Relaxed structures: TiAl3

Biaxial strain was applied to TiAl3 in the (001) plane. Positive strain is tensile. The atoms and the rest of the lattice relaxed, so that the only stress is the imposed one.

TiAl3 (Pm-3m), -0.5% biaxial strain in the (001) plane, relaxed in r2SCAN (our DFT code):
{"group": "P4/mmm", "cell": {"a": 3.936, "c": 3.968}, "sites": [["Al", "1c", 0.5, 0.5, 0], ["Al", "2e", 0, 0.5, 0.5], ["Ti", "1a", 0, 0, 0]]}

TiAl3 (Pm-3m), -0.5% biaxial strain in the (001) plane, relaxed in PBEsol (our DFT code):
{"group": "P4/mmm", "cell": {"a": 3.929, "c": 3.961}, "sites": [["Al", "1c", 0.5, 0.5, 0], ["Al", "2e", 0, 0.5, 0.5], ["Ti", "1a", 0, 0, 0]]}

TiAl3 (Pm-3m), -0.5% biaxial strain in the (001) plane, relaxed in LAK (VASP):
{"group": "P4/mmm", "cell": {"a": 3.949, "c": 3.979}, "sites": [["Al", "1c", 0.5, 0.5, 0], ["Al", "2e", 0, 0.5, 0.5], ["Ti", "1a", 0, 0, 0]]}

TiAl3 (Pm-3m), -0.5% biaxial strain in the (001) plane, relaxed in mBEEF (VASP):
{"group": "P4/mmm", "cell": {"a": 3.925, "c": 3.953}, "sites": [["Al", "1c", 0.5, 0.5, 0], ["Al", "2e", 0, 0.5, 0.5], ["Ti", "1a", 0, 0, 0]]}

TiAl3 (Pm-3m), -0.5% biaxial strain in the (001) plane, relaxed in HSE06 (our DFT code):
{"group": "P4/mmm", "cell": {"a": 3.937, "c": 3.971}, "sites": [["Al", "1c", 0.5, 0.5, 0], ["Al", "2e", 0, 0.5, 0.5], ["Ti", "1a", 0, 0, 0]]}

TiAl3 (Pm-3m), -0.5% biaxial strain in the (001) plane, relaxed in HSE03 (our DFT code):
{"group": "P4/mmm", "cell": {"a": 3.94, "c": 3.974}, "sites": [["Al", "1c", 0.5, 0.5, 0], ["Al", "2e", 0, 0.5, 0.5], ["Ti", "1a", 0, 0, 0]]}

TiAl3 (Pm-3m), +0.5% biaxial strain in the (001) plane, relaxed in r2SCAN (our DFT code):
{"group": "P4/mmm", "cell": {"a": 3.975, "c": 3.944}, "sites": [["Al", "1c", 0.5, 0.5, 0], ["Al", "2e", 0, 0.5, 0.5], ["Ti", "1a", 0, 0, 0]]}

TiAl3 (Pm-3m), +0.5% biaxial strain in the (001) plane, relaxed in PBEsol (our DFT code):
{"group": "P4/mmm", "cell": {"a": 3.968, "c": 3.935}, "sites": [["Al", "1c", 0.5, 0.5, 0], ["Al", "2e", 0, 0.5, 0.5], ["Ti", "1a", 0, 0, 0]]}

TiAl3 (Pm-3m), +0.5% biaxial strain in the (001) plane, relaxed in LAK (VASP):
{"group": "P4/mmm", "cell": {"a": 3.989, "c": 3.958}, "sites": [["Al", "1c", 0.5, 0.5, 0], ["Al", "2e", 0, 0.5, 0.5], ["Ti", "1a", 0, 0, 0]]}

TiAl3 (Pm-3m), +0.5% biaxial strain in the (001) plane, relaxed in mBEEF (VASP):
{"group": "P4/mmm", "cell": {"a": 3.965, "c": 3.934}, "sites": [["Al", "1c", 0.5, 0.5, 0], ["Al", "2e", 0, 0.5, 0.5], ["Ti", "1a", 0, 0, 0]]}

TiAl3 (Pm-3m), +0.5% biaxial strain in the (001) plane, relaxed in HSE06 (our DFT code):
{"group": "P4/mmm", "cell": {"a": 3.977, "c": 3.943}, "sites": [["Al", "1c", 0.5, 0.5, 0], ["Al", "2e", 0, 0.5, 0.5], ["Ti", "1a", 0, 0, 0]]}

TiAl3 (Pm-3m), +0.5% biaxial strain in the (001) plane, relaxed in HSE03 (our DFT code):
{"group": "P4/mmm", "cell": {"a": 3.98, "c": 3.946}, "sites": [["Al", "1c", 0.5, 0.5, 0], ["Al", "2e", 0, 0.5, 0.5], ["Ti", "1a", 0, 0, 0]]}

TiAl3 (Pm-3m), +1% biaxial strain in the (001) plane, relaxed in r2SCAN (our DFT code):
{"group": "P4/mmm", "cell": {"a": 3.995, "c": 3.931}, "sites": [["Al", "1c", 0.5, 0.5, 0], ["Al", "2e", 0, 0.5, 0.5], ["Ti", "1a", 0, 0, 0]]}

TiAl3 (Pm-3m), +1% biaxial strain in the (001) plane, relaxed in PBEsol (our DFT code):
{"group": "P4/mmm", "cell": {"a": 3.988, "c": 3.922}, "sites": [["Al", "1c", 0.5, 0.5, 0], ["Al", "2e", 0, 0.5, 0.5], ["Ti", "1a", 0, 0, 0]]}

TiAl3 (Pm-3m), +1% biaxial strain in the (001) plane, relaxed in WC (GPAW):
{"group": "P4/mmm", "cell": {"a": 3.992, "c": 3.927}, "sites": [["Al", "1c", 0.5, 0.5, 0], ["Al", "2e", 0, 0.5, 0.5], ["Ti", "1a", 0, 0, 0]]}

TiAl3 (Pm-3m), +1% biaxial strain in the (001) plane, relaxed in LAK (VASP):
{"group": "P4/mmm", "cell": {"a": 4.009, "c": 3.944}, "sites": [["Al", "1c", 0.5, 0.5, 0], ["Al", "2e", 0, 0.5, 0.5], ["Ti", "1a", 0, 0, 0]]}

TiAl3 (Pm-3m), +1% biaxial strain in the (001) plane, relaxed in mBEEF (VASP):
{"group": "P4/mmm", "cell": {"a": 3.985, "c": 3.923}, "sites": [["Al", "1c", 0.5, 0.5, 0], ["Al", "2e", 0, 0.5, 0.5], ["Ti", "1a", 0, 0, 0]]}

TiAl3 (Pm-3m), +1% biaxial strain in the (001) plane, relaxed in HSE06 (our DFT code):
{"group": "P4/mmm", "cell": {"a": 3.996, "c": 3.93}, "sites": [["Al", "1c", 0.5, 0.5, 0], ["Al", "2e", 0, 0.5, 0.5], ["Ti", "1a", 0, 0, 0]]}

TiAl3 (Pm-3m), +1% biaxial strain in the (001) plane, relaxed in HSE03 (our DFT code):
{"group": "P4/mmm", "cell": {"a": 4.0, "c": 3.932}, "sites": [["Al", "1c", 0.5, 0.5, 0], ["Al", "2e", 0, 0.5, 0.5], ["Ti", "1a", 0, 0, 0]]}

TiAl3 (Pm-3m), +1% biaxial strain in the (001) plane, other dimensions held, relaxed in r2SCAN (our DFT code):
{"group": "P4/mmm", "cell": {"a": 3.995, "c": 3.956}, "sites": [["Al", "1c", 0.5, 0.5, 0], ["Al", "2e", 0, 0.5, 0.5], ["Ti", "1a", 0, 0, 0]]}

TiAl3 (Pm-3m), +1% biaxial strain in the (001) plane, other dimensions held, relaxed in PBEsol (our DFT code):
{"group": "P4/mmm", "cell": {"a": 3.988, "c": 3.948}, "sites": [["Al", "1c", 0.5, 0.5, 0], ["Al", "2e", 0, 0.5, 0.5], ["Ti", "1a", 0, 0, 0]]}

TiAl3 (Pm-3m), +1% biaxial strain in the (001) plane, other dimensions held, relaxed in LAK (VASP):
{"group": "P4/mmm", "cell": {"a": 4.009, "c": 3.969}, "sites": [["Al", "1c", 0.5, 0.5, 0], ["Al", "2e", 0, 0.5, 0.5], ["Ti", "1a", 0, 0, 0]]}

TiAl3 (Pm-3m), +1% biaxial strain in the (001) plane, other dimensions held, relaxed in mBEEF (VASP):
{"group": "P4/mmm", "cell": {"a": 3.985, "c": 3.945}, "sites": [["Al", "1c", 0.5, 0.5, 0], ["Al", "2e", 0, 0.5, 0.5], ["Ti", "1a", 0, 0, 0]]}

TiAl3 (Pm-3m), +1% biaxial strain in the (001) plane, other dimensions held, relaxed in HSE06 (our DFT code):
{"group": "P4/mmm", "cell": {"a": 3.996, "c": 3.957}, "sites": [["Al", "1c", 0.5, 0.5, 0], ["Al", "2e", 0, 0.5, 0.5], ["Ti", "1a", 0, 0, 0]]}

TiAl3 (Pm-3m), +1% biaxial strain in the (001) plane, other dimensions held, relaxed in HSE03 (our DFT code):
{"group": "P4/mmm", "cell": {"a": 4.0, "c": 3.96}, "sites": [["Al", "1c", 0.5, 0.5, 0], ["Al", "2e", 0, 0.5, 0.5], ["Ti", "1a", 0, 0, 0]]}
